Relaxed point defects in NSr2FKCl (P3m1)

Each is one defect in a periodic cell, named by the atoms that it adds and removes. Nearby atoms may have rearranged, and its site needn't be the most stable one. Unless it was free, the lattice is the bulk crystal's, which may come from another functional.

One F vacancy (Cl9F8K9N9Sr18, charge +1), loosely relaxed in r2SCAN:
53
Lattice="-11.6024 0 0 -5.8012 -10.048 0 -5.8012 3.3493 10.0787" pbc="T T T"
N -15.473 -6.698 0.039
N -11.599 0.001 0.037
N -7.735 -0.005 0.04
Sr -13.43 -7.761 1.299
Sr -9.665 -7.826 1.325
Sr -5.906 -7.762 1.306
Sr -11.608 -4.459 1.326
Sr -7.724 -4.463 1.327
Sr -3.863 -4.463 1.338
Sr -9.67 -1.24 1.304
Sr -5.795 -1.121 1.336
Sr -1.935 -1.122 1.333
F -11.593 -8.905 2.997
F -7.741 -8.91 3.001
F -13.512 -5.587 2.997
F -9.67 -5.583 2.968
F -5.823 -5.586 2.999
F -11.584 -2.249 3.001
F -7.751 -2.248 2.997
F -3.865 -2.23 3.007
K -11.571 -6.679 4.517
K -7.766 -6.682 4.515
K -15.469 -6.566 4.533
K -13.527 -3.357 4.505
K -9.668 -3.388 4.515
K -5.81 -3.356 4.505
K -11.721 -0.069 4.539
K -7.617 -0.067 4.535
K -3.868 0.01 4.507
Cl -17.381 -7.83 6.514
Cl -13.554 -7.827 6.516
Cl -9.667 -1.097 6.515
Cl -9.668 -7.814 6.588
Cl -11.599 -4.468 6.588
Cl -7.737 -4.469 6.585
Cl -15.468 -4.434 6.594
Cl -13.566 -1.139 6.592
Cl -5.771 -1.136 6.594
Sr -17.405 -5.602 8.702
Sr -13.537 -5.603 8.702
Sr -19.35 -2.226 8.704
Sr -15.467 -2.233 8.738
Sr -11.59 -2.218 8.7
Sr -17.42 1.122 8.705
Sr -13.515 1.118 8.701
Sr -9.67 1.114 8.715
Sr -21.267 -5.582 8.778
N -15.468 -6.692 10.054
N -17.407 -3.352 10.063
N -13.523 -3.354 10.064
N -15.465 0.008 10.063
N -11.604 -0.003 10.058
N -7.73 -0.005 10.052

One F vacancy (Cl9F8K9N9Sr18, charge -1), loosely relaxed in r2SCAN:
53
Lattice="-11.6024 0 0 -5.8012 -10.048 0 -5.8012 3.3493 10.0787" pbc="T T T"
N -11.594 -6.699 0.004
Sr -13.541 -7.821 1.302
Sr -9.66 -7.832 1.349
Sr -5.792 -7.825 1.309
Sr -11.611 -4.457 1.346
Sr -7.72 -4.465 1.348
Sr -3.863 -4.48 1.333
Sr -9.671 -1.116 1.319
Sr -5.81 -1.108 1.329
Sr -1.918 -1.109 1.324
F -11.491 -8.957 2.972
F -7.85 -8.961 2.976
F -9.668 -5.583 3.009
F -13.495 -5.466 2.968
F -5.838 -5.461 2.972
F -11.675 -2.324 2.971
F -7.657 -2.322 2.97
F -3.865 -2.23 2.996
K -11.643 -6.723 4.467
K -7.689 -6.726 4.464
K -13.558 -3.336 4.519
K -9.668 -3.309 4.469
K -5.777 -3.332 4.521
K -11.661 -0.037 4.55
K -3.871 -0.027 4.52
K -15.47 -6.624 4.55
K -7.676 -0.036 4.551
Cl -9.669 -7.814 6.539
Cl -11.601 -4.469 6.54
Cl -7.735 -4.47 6.536
Cl -17.425 -7.802 6.63
Cl -13.514 -7.801 6.63
Cl -15.468 -4.424 6.617
Cl -13.573 -1.139 6.612
Cl -9.67 -1.145 6.629
Cl -5.763 -1.137 6.614
Sr -21.263 -5.581 8.7
Sr -17.407 -5.576 8.724
Sr -13.534 -5.58 8.725
Sr -19.331 -2.242 8.724
Sr -11.607 -2.235 8.72
Sr -17.402 1.11 8.724
Sr -13.536 1.106 8.718
Sr -9.67 1.115 8.73
Sr -15.467 -2.23 8.76
N -19.335 -6.71 10.027
N -11.599 -6.702 10.023
N -9.672 -3.344 10.029
N -15.469 -6.697 10.056
N -13.54 -3.35 10.077
N -15.467 0.002 10.077
N -11.604 -0.006 10.062
N -7.735 -0.006 10.058

One Cl vacancy (Cl8F9K9N9Sr18, charge -1), relaxed in r2SCAN:
53
Lattice="-11.6024 0 0 -5.8012 -10.048 0 -5.8012 3.3493 10.0787" pbc="T T T"
Sr -13.534 -7.828 1.331
Sr -9.666 -7.828 1.332
Sr -11.601 -4.47 1.338
Sr -7.724 -4.461 1.333
Sr -3.873 -4.462 1.332
Sr -9.658 -1.113 1.331
Sr -5.798 -1.117 1.33
Sr -1.939 -1.113 1.332
Sr -5.798 -7.818 1.356
F -15.404 -8.966 2.931
F -7.797 -8.964 2.931
F -5.801 -5.512 2.931
F -11.601 -8.939 3.002
F -13.517 -5.569 2.979
F -9.683 -5.57 2.983
F -11.602 -2.25 2.982
F -7.726 -2.231 3.004
F -3.878 -2.23 3.003
K -11.603 -6.694 4.476
K -13.532 -3.352 4.477
K -9.676 -3.352 4.476
K -5.802 -3.367 4.519
K -7.748 0.006 4.518
K -3.852 0.008 4.519
K -15.517 -6.727 4.578
K -7.686 -6.726 4.581
K -11.602 0.055 4.581
Cl -13.475 -7.811 6.578
Cl -9.728 -7.808 6.579
Cl -11.601 -4.467 6.556
Cl -15.434 -4.415 6.579
Cl -7.774 -4.416 6.579
Cl -13.562 -1.176 6.581
Cl -9.642 -1.178 6.578
Cl -5.801 -1.119 6.569
Sr -21.27 -5.585 8.727
Sr -17.404 -5.606 8.68
Sr -13.538 -5.585 8.729
Sr -19.341 -2.235 8.731
Sr -15.465 -2.236 8.732
Sr -11.602 -2.231 8.731
Sr -17.404 1.117 8.732
Sr -13.513 1.128 8.684
Sr -9.694 1.13 8.684
N -19.331 -6.701 10.067
N -15.474 -6.7 10.07
N -11.6 -6.695 10.076
N -13.53 -3.353 10.077
N -9.67 -3.353 10.076
N -17.402 -3.35 10.064
N -15.47 -0.001 10.064
N -11.601 0.004 10.072
N -7.73 -0.001 10.065

One N vacancy (Cl9F9K9N8Sr18, charge +3), loosely relaxed in r2SCAN:
53
Lattice="-11.6024 0 0 -5.8012 -10.048 0 -5.8012 3.3493 10.0787" pbc="T T T"
N -5.799 -3.352 0.016
Sr -7.731 -4.462 1.322
Sr -3.866 -4.471 1.321
Sr -5.804 -1.12 1.32
Sr -13.538 -7.821 1.393
Sr -9.668 -7.817 1.391
Sr -11.6 -4.466 1.394
Sr -5.798 -7.562 1.482
Sr -9.442 -1.247 1.478
Sr -2.148 -1.243 1.482
F -15.542 -8.971 2.909
F -7.648 -8.98 2.904
F -3.858 -2.225 2.949
F -11.604 -2.145 2.902
F -11.604 -8.948 2.963
F -13.553 -5.57 2.965
F -9.655 -5.574 2.964
F -5.805 -5.596 2.952
F -7.747 -2.229 2.957
K -5.8 -3.352 4.436
K -15.442 -6.721 4.549
K -11.605 -6.699 4.497
K -7.764 -6.722 4.549
K -7.738 0.032 4.549
K -3.863 0.032 4.547
K -13.508 -3.365 4.55
K -9.702 -3.367 4.55
K -11.6 -0.003 4.561
Cl -17.403 -7.788 6.597
Cl -13.483 -7.786 6.647
Cl -9.723 -7.787 6.646
Cl -11.605 -4.531 6.646
Cl -15.545 -4.427 6.554
Cl -7.663 -4.428 6.554
Cl -5.801 -1.206 6.554
Cl -13.56 -1.133 6.597
Cl -9.643 -1.133 6.596
Sr -21.047 -5.451 8.578
Sr -13.773 -5.447 8.582
Sr -17.407 0.847 8.578
Sr -17.399 -5.581 8.745
Sr -19.338 -2.236 8.745
Sr -15.471 -2.242 8.743
Sr -11.6 -2.229 8.674
Sr -13.528 1.109 8.676
Sr -9.674 1.108 8.674
N -19.42 -6.697 10.066
N -13.492 -3.418 10.077
N -9.708 -3.422 10.073
N -17.403 -3.35 10.068
N -15.511 0.068 10.069
N -7.694 0.07 10.076
N -9.587 3.343 10.076

One N vacancy (Cl9F9K9N8Sr18, charge +1), relaxed in r2SCAN:
53
Lattice="-11.6024 0 0 -5.8012 -10.048 0 -5.8012 3.3493 10.0787" pbc="T T T"
N -5.801 -3.35 0.005
Sr -7.732 -4.469 1.327
Sr -3.867 -4.47 1.329
Sr -5.798 -1.122 1.329
Sr -13.53 -7.818 1.371
Sr -9.671 -7.816 1.37
Sr -5.799 -7.672 1.396
Sr -11.6 -4.473 1.369
Sr -9.538 -1.196 1.39
Sr -2.059 -1.195 1.398
F -15.438 -8.909 2.996
F -11.603 -8.931 2.988
F -7.758 -8.916 2.993
F -13.541 -5.579 2.988
F -9.669 -5.582 2.988
F -5.806 -5.6 2.978
F -11.609 -2.274 2.993
F -7.751 -2.226 2.982
F -3.857 -2.222 2.981
K -15.457 -6.701 4.528
K -11.606 -6.699 4.514
K -7.752 -6.705 4.527
K -13.532 -3.364 4.528
K -9.681 -3.365 4.526
K -5.802 -3.35 4.47
K -11.601 -0.003 4.475
K -7.73 0.014 4.527
K -3.872 0.015 4.526
Cl -17.404 -7.815 6.572
Cl -13.525 -7.81 6.593
Cl -9.682 -7.809 6.592
Cl -11.604 -4.479 6.591
Cl -15.504 -4.449 6.556
Cl -7.701 -4.45 6.552
Cl -5.799 -1.154 6.555
Cl -13.538 -1.12 6.571
Cl -9.664 -1.122 6.571
Sr -17.402 -5.574 8.728
Sr -21.149 -5.513 8.673
Sr -13.656 -5.514 8.677
Sr -19.326 -2.24 8.728
Sr -15.477 -2.24 8.729
Sr -11.601 -2.229 8.696
Sr -17.403 0.973 8.674
Sr -13.529 1.111 8.694
Sr -9.673 1.111 8.694
N -17.402 -3.354 10.074
N -13.52 -3.375 10.074
N -9.681 -3.373 10.073
N -15.482 0.022 10.07
N -7.723 0.021 10.073
N -13.563 3.347 10.072
N -9.64 3.345 10.074

One N vacancy (Cl9F9K9N8Sr18, charge +2, atomic moments summing to 0.2 μB), relaxed in r2SCAN:
53
Lattice="-11.6024 0 0 -5.8012 -10.048 0 -5.8012 3.3493 10.0787" pbc="T T T"
N -5.802 -3.351 0.013
Sr -7.733 -4.467 1.326
Sr -3.867 -4.468 1.327
Sr -5.799 -1.12 1.327
Sr -13.533 -7.817 1.379
Sr -9.671 -7.816 1.379
Sr -5.799 -7.624 1.428
Sr -11.601 -4.472 1.379
Sr -9.499 -1.216 1.425
Sr -2.099 -1.217 1.428
F -15.503 -8.952 2.946
F -7.694 -8.957 2.94
F -11.603 -2.191 2.944
F -11.603 -8.94 2.98
F -13.545 -5.578 2.98
F -9.664 -5.58 2.98
F -5.803 -5.615 2.961
F -7.762 -2.218 2.962
F -3.842 -2.217 2.962
K -15.448 -6.717 4.537
K -11.606 -6.7 4.508
K -7.759 -6.72 4.534
K -13.512 -3.362 4.536
K -9.696 -3.364 4.535
K -5.802 -3.351 4.459
K -11.603 -0.002 4.53
K -7.737 0.026 4.536
K -3.864 0.026 4.535
Cl -17.403 -7.802 6.586
Cl -13.503 -7.797 6.623
Cl -9.704 -7.798 6.622
Cl -11.604 -4.507 6.622
Cl -15.508 -4.445 6.562
Cl -7.696 -4.446 6.558
Cl -5.8 -1.163 6.562
Cl -13.549 -1.126 6.586
Cl -9.655 -1.127 6.585
Sr -21.104 -5.487 8.636
Sr -13.702 -5.488 8.64
Sr -17.404 0.923 8.637
Sr -17.403 -5.574 8.732
Sr -19.329 -2.24 8.732
Sr -15.477 -2.24 8.732
Sr -11.601 -2.227 8.686
Sr -13.53 1.111 8.684
Sr -9.674 1.11 8.686
N -19.39 -6.7 10.07
N -17.401 -3.351 10.072
N -13.507 -3.397 10.073
N -9.694 -3.397 10.071
N -15.496 0.045 10.07
N -7.708 0.044 10.071
N -9.614 3.346 10.072

One Sr vacancy (Cl9F9K9N9Sr17, charge -2), loosely relaxed in r2SCAN:
53
Lattice="-11.6024 0 0 -5.8012 -10.048 0 -5.8012 3.3493 10.0787" pbc="T T T"
N -11.602 -6.707 0.023
N -13.545 -3.344 0.031
N -9.66 -3.341 0.025
N -5.797 -3.335 0.006
N -7.731 -0.007 0.002
N -3.87 -0.008 0.005
Sr -13.589 -7.804 1.328
Sr -9.61 -7.798 1.325
Sr -11.6 -4.464 1.31
Sr -7.715 -4.534 1.324
Sr -3.878 -4.536 1.326
Sr -9.713 -1.074 1.331
Sr -1.875 -1.069 1.33
Sr -5.798 -1.113 1.35
F -11.606 -8.934 3.044
F -13.541 -5.576 3.035
F -9.666 -5.583 3.034
F -11.604 -2.231 3.035
F -7.729 -2.225 3.042
F -3.886 -2.225 3.043
F -5.806 -5.317 3.088
F -9.439 0.985 3.095
F -2.156 0.976 3.093
K -15.56 -6.748 4.347
K -7.65 -6.752 4.351
K -11.6 0.095 4.357
K -11.607 -6.704 4.504
K -13.551 -3.341 4.502
K -9.66 -3.345 4.503
K -5.805 -3.289 4.549
K -3.923 -0.03 4.548
K -7.682 -0.032 4.55
Cl -17.403 -7.815 6.549
Cl -13.58 -7.776 6.533
Cl -9.627 -7.777 6.535
Cl -15.458 -4.523 6.538
Cl -7.746 -4.525 6.538
Cl -13.483 -1.1 6.537
Cl -9.721 -1.102 6.536
Cl -11.605 -4.463 6.581
Cl -5.801 -1.119 6.571
Sr -19.322 -2.22 8.699
Sr -15.486 -2.217 8.698
Sr -17.405 1.097 8.699
Sr -9.648 1.105 8.75
Sr -17.402 -5.571 8.757
Sr -13.547 1.106 8.75
Sr -21.356 -5.532 8.864
Sr -13.448 -5.537 8.867
Sr -11.596 -2.326 8.869
N -21.091 -3.252 9.959
N -13.715 -3.248 9.952
N -17.399 3.145 9.956

One Sr vacancy (Cl9F9K9N9Sr17, charge -1, atomic moments summing to 0.7 μB), loosely relaxed in r2SCAN:
53
Lattice="-11.6024 0 0 -5.8012 -10.048 0 -5.8012 3.3493 10.0787" pbc="T T T"
N -9.655 -10.04 0.006
N -11.634 -6.707 0.019
N -13.561 -3.379 0.021
N -9.662 -3.354 0.024
Sr -9.608 -7.818 1.348
Sr -11.6 -4.466 1.337
Sr -9.698 -1.078 1.349
Sr -5.795 -1.115 1.337
Sr -1.892 -1.064 1.344
Sr -13.535 -7.863 1.374
Sr -7.711 -4.5 1.353
Sr -3.907 -4.442 1.374
F -11.611 -8.94 3.011
F -13.552 -5.591 3.006
F -9.665 -5.59 3.013
F -11.608 -2.228 3.013
F -7.713 -2.223 3.017
F -3.886 -2.24 3.013
F -5.783 -5.306 3.07
F -9.423 0.998 3.07
F -2.173 0.981 3.07
K -15.553 -6.745 4.387
K -7.638 -6.748 4.359
K -11.598 0.107 4.358
K -11.606 -6.7 4.508
K -13.542 -3.351 4.505
K -9.664 -3.347 4.494
K -5.808 -3.281 4.583
K -7.675 -0.043 4.58
K -3.946 -0.046 4.563
Cl -13.564 -7.784 6.549
Cl -9.631 -7.795 6.536
Cl -13.501 -1.097 6.536
Cl -17.409 -7.82 6.566
Cl -15.452 -4.508 6.553
Cl -11.594 -4.458 6.581
Cl -7.754 -4.509 6.556
Cl -9.712 -1.11 6.554
Cl -5.819 -1.134 6.622
Sr -17.388 -5.575 8.738
Sr -19.319 -2.221 8.723
Sr -15.503 -2.211 8.707
Sr -17.402 1.071 8.703
Sr -9.653 1.13 8.74
Sr -21.329 -5.617 8.788
Sr -11.654 -2.247 8.774
Sr -13.553 1.112 8.75
Sr -13.424 -5.526 8.858
N -13.686 -3.225 9.944
N -17.376 3.145 9.941
N -9.542 -3.271 9.961
N -19.333 -6.692 10.074
N -11.595 0.003 10.07

One interstitial F atom (Cl9F10K9N9Sr18, charge -1), loosely relaxed in r2SCAN:
55
Lattice="-11.6024 0 0 -5.8012 -10.048 0 -5.8012 3.3493 10.0787" pbc="T T T"
N -7.736 -6.699 0.011
N -9.663 -3.35 0.012
N -5.798 -3.348 0.02
Sr -13.524 -7.815 1.288
Sr -11.627 -4.457 1.345
Sr -3.834 -4.463 1.349
Sr -9.688 -1.102 1.348
Sr -5.776 -1.093 1.349
Sr -1.931 -1.117 1.309
Sr -9.67 -7.844 1.351
Sr -5.794 -7.84 1.35
Sr -7.73 -4.469 1.352
F -13.527 -5.131 2.915
F -10.059 0.883 2.914
F -5.414 0.9 2.913
F -7.735 -8.953 3.007
F -9.642 -5.567 3.013
F -5.827 -5.563 3.018
F -7.732 -2.267 3.013
F -11.618 -2.224 3.005
F -3.849 -2.221 3.005
F -13.544 -7.815 3.612
K -15.481 -6.69 4.525
K -11.598 -6.696 4.52
K -7.736 -6.713 4.478
K -9.68 -3.345 4.478
K -5.788 -3.34 4.481
K -7.749 -0.011 4.52
K -13.535 -3.252 4.577
K -11.688 -0.05 4.578
K -3.787 -0.047 4.575
Cl -7.732 -4.467 6.543
Cl -17.43 -7.819 6.575
Cl -9.642 -7.819 6.576
Cl -15.477 -4.439 6.58
Cl -11.591 -4.44 6.577
Cl -9.687 -1.144 6.579
Cl -5.788 -1.135 6.574
Cl -13.536 -7.816 6.702
Cl -13.539 -1.118 6.677
Sr -21.279 -5.588 8.719
Sr -17.394 -5.589 8.723
Sr -13.529 -5.582 8.724
Sr -19.333 -2.224 8.724
Sr -17.4 1.117 8.726
Sr -9.673 1.115 8.723
Sr -15.47 -2.23 8.768
Sr -11.602 -2.23 8.775
Sr -13.53 1.115 8.77
N -15.459 -6.702 10.039
N -11.605 -6.7 10.044
N -7.736 0.009 10.039
N -17.388 -3.344 10.057
N -9.675 -3.347 10.061
N -13.536 3.338 10.061

One interstitial Cl atom (Cl10F9K9N9Sr18, charge -1), relaxed in r2SCAN:
55
Lattice="-11.6024 0 0 -5.8012 -10.048 0 -5.8012 3.3493 10.0787" pbc="T T T"
Sr -13.49 -7.791 1.196
Sr -9.672 -7.839 1.237
Sr -5.85 -7.787 1.197
Sr -11.625 -4.457 1.235
Sr -7.717 -4.455 1.237
Sr -3.868 -4.454 1.188
Sr -9.667 -1.172 1.199
Sr -5.791 -1.123 1.188
Sr -1.947 -1.123 1.188
F -9.679 -5.586 2.842
F -11.552 -8.95 2.892
Cl -15.475 -8.935 2.945
F -7.791 -8.947 2.891
F -13.527 -5.528 2.89
F -5.825 -5.536 2.889
F -11.649 -2.268 2.892
F -7.704 -2.271 2.892
F -3.874 -2.234 2.877
K -11.575 -6.682 4.306
K -7.782 -6.68 4.304
K -9.676 -3.395 4.302
K -13.555 -3.342 4.395
K -5.793 -3.346 4.393
K -3.869 -0.02 4.396
K -15.477 -6.676 4.775
K -11.631 -0.015 4.771
K -7.719 -0.019 4.777
F -9.676 1.112 5.917
Cl -9.674 -7.836 6.42
Cl -11.621 -4.461 6.42
Cl -7.726 -4.461 6.419
Cl -15.472 -4.354 6.541
Cl -13.634 -1.174 6.541
Cl -5.704 -1.176 6.541
Cl -17.803 -7.592 6.564
Cl -13.147 -7.593 6.571
Cl -9.674 -1.576 6.567
Sr -9.672 1.117 8.408
Sr -21.275 -5.584 8.614
Sr -17.415 -5.568 8.62
Sr -13.53 -5.566 8.623
Sr -19.327 -2.25 8.621
Sr -11.618 -2.251 8.622
Sr -17.385 1.112 8.624
Sr -13.559 1.114 8.622
Sr -15.472 -2.233 8.694
N -15.475 -6.685 9.923
N -11.618 -0.008 9.925
N -7.726 -0.009 9.923
N -19.338 -6.702 9.963
N -11.609 -6.703 9.966
N -17.394 -3.345 9.993
N -13.55 -3.344 9.996
N -9.671 -3.347 9.962
N -15.471 -0.012 9.998

One interstitial N atom (Cl9F9K9N10Sr18, charge +1, atomic moments summing to 1.2 μB), loosely relaxed in r2SCAN:
55
Lattice="-11.6024 0 0 -5.8012 -10.048 0 -5.8012 3.3493 10.0787" pbc="T T T"
N -5.793 -2.906 0.398
Sr -5.798 -7.857 1.295
Sr -13.56 -7.778 1.276
Sr -9.638 -7.775 1.275
Sr -7.799 -4.567 1.289
Sr -3.8 -4.569 1.291
Sr -11.597 -4.465 1.273
Sr -9.65 -1.125 1.332
Sr -1.944 -1.127 1.326
Sr -5.8 -0.768 1.473
F -7.716 -8.893 2.949
F -13.609 -5.578 2.898
F -9.597 -5.576 2.901
F -5.803 -5.539 2.886
F -11.601 -2.25 2.934
F -15.484 -8.9 2.951
F -11.601 -8.86 3.009
F -7.794 -2.147 2.994
F -3.812 -2.143 2.992
K -11.602 -6.716 4.415
K -5.802 -3.298 4.407
K -15.504 -6.697 4.481
K -7.704 -6.695 4.483
K -13.543 -3.349 4.452
K -9.664 -3.35 4.456
K -11.602 -0.009 4.456
K -7.778 0.023 4.51
K -3.821 0.026 4.511
Cl -11.602 -4.624 6.436
Cl -13.548 -7.815 6.549
Cl -9.658 -7.815 6.55
Cl -15.479 -4.464 6.519
Cl -7.727 -4.462 6.515
Cl -13.51 -1.134 6.544
Cl -9.694 -1.131 6.543
Cl -5.801 -1.096 6.527
Cl -17.403 -7.848 6.574
Sr -11.597 -2.594 8.487
Sr -19.334 -2.243 8.641
Sr -15.47 -2.235 8.645
Sr -21.24 -5.635 8.688
Sr -17.409 -5.565 8.67
Sr -13.559 -5.638 8.69
Sr -17.403 1.124 8.694
Sr -13.58 1.159 8.687
Sr -9.621 1.155 8.685
N -11.607 -0.499 9.635
N -19.326 -6.693 10.047
N -15.481 -6.692 10.044
N -11.597 -6.709 10.026
N -13.537 -3.372 10.002
N -9.663 -3.373 10.003
N -17.402 -3.335 10.038
N -15.42 -0.001 10.029
N -7.782 -0.006 10.027

One interstitial N atom (Cl9F9K9N10Sr18, charge +3), relaxed in r2SCAN:
55
Lattice="-11.6024 0 0 -5.8012 -10.048 0 -5.8012 3.3493 10.0787" pbc="T T T"
N -7.762 -6.79 0.008
N -9.764 -3.325 0.006
N -11.527 0.043 0.187
Sr -7.735 -4.466 1.293
Sr -3.98 -4.383 1.344
Sr -5.786 -1.256 1.347
Sr -13.496 -7.792 1.381
Sr -9.643 -7.707 1.375
Sr -5.741 -7.729 1.385
Sr -11.497 -4.498 1.376
Sr -9.562 -1.108 1.386
Sr -13.223 -0.935 1.825
F -11.486 -8.971 2.869
F -9.753 -5.628 2.86
F -13.513 -5.461 2.872
F -5.802 -5.466 2.912
F -7.633 -2.293 2.913
F -15.391 -8.888 2.973
F -7.761 -8.867 3.033
F -11.559 -2.284 3.033
F -3.849 -2.225 3.064
K -15.473 -6.606 4.446
K -7.654 -0.052 4.447
K -11.67 -6.739 4.498
K -7.813 -6.616 4.472
K -9.637 -3.457 4.473
K -13.532 -3.388 4.609
K -5.753 -3.322 4.611
K -3.901 0.024 4.608
K -11.475 0.075 4.562
Cl -13.649 -7.881 6.443
Cl -17.537 -7.674 6.489
Cl -9.615 -1.3 6.49
Cl -9.724 -7.742 6.608
Cl -11.567 -4.552 6.608
Cl -7.726 -4.462 6.622
Cl -13.463 -1.073 6.56
Cl -15.428 -4.521 6.671
Cl -5.828 -1.052 6.673
Sr -10.094 0.869 8.264
Sr -13.411 -5.707 8.717
Sr -17.474 -5.521 8.655
Sr -19.322 -2.322 8.656
Sr -11.649 -2.347 8.681
Sr -15.455 -2.224 8.657
Sr -13.658 1.136 8.681
Sr -17.451 1.288 8.716
Sr -21.223 -5.555 8.779
N -8.285 1.919 9.598
N -17.381 -3.334 10.05
N -11.656 -0.029 9.951
N -19.2 -6.69 10.058
N -9.595 -3.237 10.057
N -8.093 0.671 10.071
N -9.269 2.709 10.076

One interstitial N atom (Cl9F9K9N10Sr18, charge -1), loosely relaxed in r2SCAN:
55
Lattice="-11.6024 0 0 -5.8012 -10.048 0 -5.8012 3.3493 10.0787" pbc="T T T"
N -11.576 -6.68 0
N -7.718 -6.715 0.001
N -1.995 -3.393 0.03
N -9.676 -3.326 0.001
N -3.937 -0.03 0.03
N -12.054 -0.252 0.446
Sr -5.73 -7.884 1.258
Sr -13.503 -7.796 1.298
Sr -9.63 -7.841 1.345
Sr -7.742 -4.472 1.327
Sr -3.894 -4.519 1.329
Sr -11.608 -4.409 1.346
Sr -5.864 -1.11 1.327
Sr -9.702 -1.023 1.258
Sr -2.179 -1.249 1.506
F -15.48 -8.939 2.977
F -11.665 -8.93 3.038
F -13.562 -5.632 3.034
F -9.648 -5.574 3.017
F -5.769 -5.582 3.002
F -7.718 -2.202 3.002
F -7.921 -8.893 3.125
F -11.633 -2.413 3.125
F -3.913 -2.263 3.104
K -11.677 -0.042 4.389
K -15.48 -6.726 4.505
K -11.593 -6.693 4.489
K -7.713 -6.682 4.476
K -13.559 -3.409 4.542
K -9.632 -3.343 4.481
K -5.766 -3.33 4.486
K -7.767 0.003 4.51
K -3.944 0.003 4.549
Cl -17.402 -7.852 6.535
Cl -9.636 -7.8 6.523
Cl -11.572 -4.446 6.523
Cl -7.603 -4.397 6.478
Cl -9.7 -1.098 6.535
Cl -13.537 -7.816 6.584
Cl -15.436 -4.501 6.599
Cl -13.549 -1.125 6.552
Cl -5.821 -1.077 6.603
Sr -21.039 -5.448 8.537
Sr -17.338 -5.585 8.731
Sr -11.592 -2.258 8.714
Sr -19.313 -2.174 8.729
Sr -15.465 -2.228 8.744
Sr -13.557 1.139 8.715
Sr -13.439 -5.646 8.798
Sr -9.695 1.104 8.759
Sr -17.414 1.231 8.804
N -22.715 -6.414 9.69
N -19.248 -6.678 10.04
N -9.605 -3.28 10.04
N -11.643 -0.022 10.077

One interstitial N atom (Cl9F9K9N10Sr18, charge -3), loosely relaxed in r2SCAN:
55
Lattice="-11.6024 0 0 -5.8012 -10.048 0 -5.8012 3.3493 10.0787" pbc="T T T"
N -9.638 -3.31 0.032
N -5.827 -3.317 0.021
N -1.928 -3.269 0.043
Sr -5.862 -7.685 1.239
Sr -13.534 -7.616 1.203
Sr -9.597 -7.698 1.251
Sr -1.926 -0.955 1.349
Sr -11.561 -4.356 1.364
Sr -7.73 -4.353 1.367
Sr -3.9 -4.352 1.362
Sr -9.475 -0.603 1.548
Sr -6.029 -0.603 1.549
N -7.769 0.718 2.828
F -13.532 -5.505 2.911
F -7.757 -8.969 2.992
F -16.536 -8.944 2.985
F -10.601 -8.929 2.99
F -9.678 -5.556 2.973
F -5.786 -5.562 2.959
F -11.713 -2.277 3.078
F -3.756 -2.283 3.083
F -7.715 -2.642 3.18
K -15.228 -7.242 4.276
K -11.833 -7.186 4.302
K -7.726 -6.73 4.43
K -13.536 -3.474 4.502
K -9.766 -3.398 4.485
K -5.685 -3.419 4.492
K -11.805 -0.166 4.679
K -3.674 -0.155 4.661
K -7.718 -0.502 4.968
Cl -11.618 -4.63 6.446
Cl -17.398 -7.828 6.53
Cl -9.668 -7.827 6.528
Cl -15.44 -4.644 6.451
Cl -7.731 -4.369 6.495
Cl -13.543 -1.291 6.686
Cl -17.197 -1.198 6.707
Cl -9.859 -1.188 6.71
Cl -7.731 2.098 6.722
Sr -21.284 -5.496 8.638
Sr -17.38 -5.495 8.641
Sr -13.532 -5.53 8.651
Sr -19.331 -2.098 8.753
Sr -15.435 -2.137 8.783
Sr -11.633 -2.137 8.774
Sr -17.325 1.23 8.845
Sr -13.534 1.207 8.771
Sr -9.743 1.235 8.849
N -19.332 -6.578 9.734
N -15.437 -6.574 9.995
N -11.631 -6.575 9.986
N -13.535 -3.279 9.997
N -17.343 -3.23 10
N -9.72 -3.224 9.993

One interstitial N atom (Cl9F9K9N10Sr18, charge +2, atomic moments summing to 0.6 μB), relaxed in r2SCAN:
55
Lattice="-11.6024 0 0 -5.8012 -10.048 0 -5.8012 3.3493 10.0787" pbc="T T T"
N -5.792 -2.913 0.357
Sr -13.534 -7.767 1.293
Sr -9.637 -7.769 1.284
Sr -5.811 -7.846 1.323
Sr -7.828 -4.561 1.322
Sr -11.585 -4.457 1.283
Sr -9.656 -1.14 1.345
Sr -1.937 -1.128 1.338
Sr -3.734 -4.556 1.363
Sr -5.779 -0.76 1.485
F -15.474 -8.893 2.922
F -7.725 -8.894 2.935
F -13.593 -5.589 2.89
F -9.6 -5.574 2.88
F -5.797 -5.523 2.871
F -11.6 -2.25 2.919
F -3.847 -2.182 2.949
F -11.612 -8.851 2.976
F -7.774 -2.17 2.961
K -11.605 -6.72 4.412
K -5.815 -3.312 4.446
K -15.507 -6.703 4.502
K -7.702 -6.69 4.493
K -13.539 -3.344 4.469
K -9.66 -3.348 4.469
K -11.595 -0.004 4.459
K -7.786 0.01 4.517
K -3.82 0.011 4.514
Cl -11.6 -4.636 6.444
Cl -9.681 -7.805 6.54
Cl -15.468 -4.463 6.531
Cl -7.74 -4.469 6.548
Cl -5.798 -1.088 6.534
Cl -17.41 -7.856 6.587
Cl -13.539 -7.814 6.55
Cl -13.497 -1.13 6.559
Cl -9.705 -1.137 6.561
Sr -11.616 -2.617 8.468
Sr -19.328 -2.217 8.635
Sr -15.473 -2.227 8.634
Sr -13.647 1.167 8.618
Sr -21.261 -5.64 8.675
Sr -17.391 -5.565 8.65
Sr -13.56 -5.639 8.683
Sr -17.413 1.123 8.688
Sr -9.588 1.163 8.653
N -11.601 -0.501 9.652
N -11.587 -6.685 10.017
N -17.412 -3.352 10.047
N -13.536 -3.347 10.003
N -9.679 -3.324 10.017
N -15.417 0.002 10.019
N -7.783 0 10.039
N -13.514 3.312 10.033
N -9.677 3.333 10.043
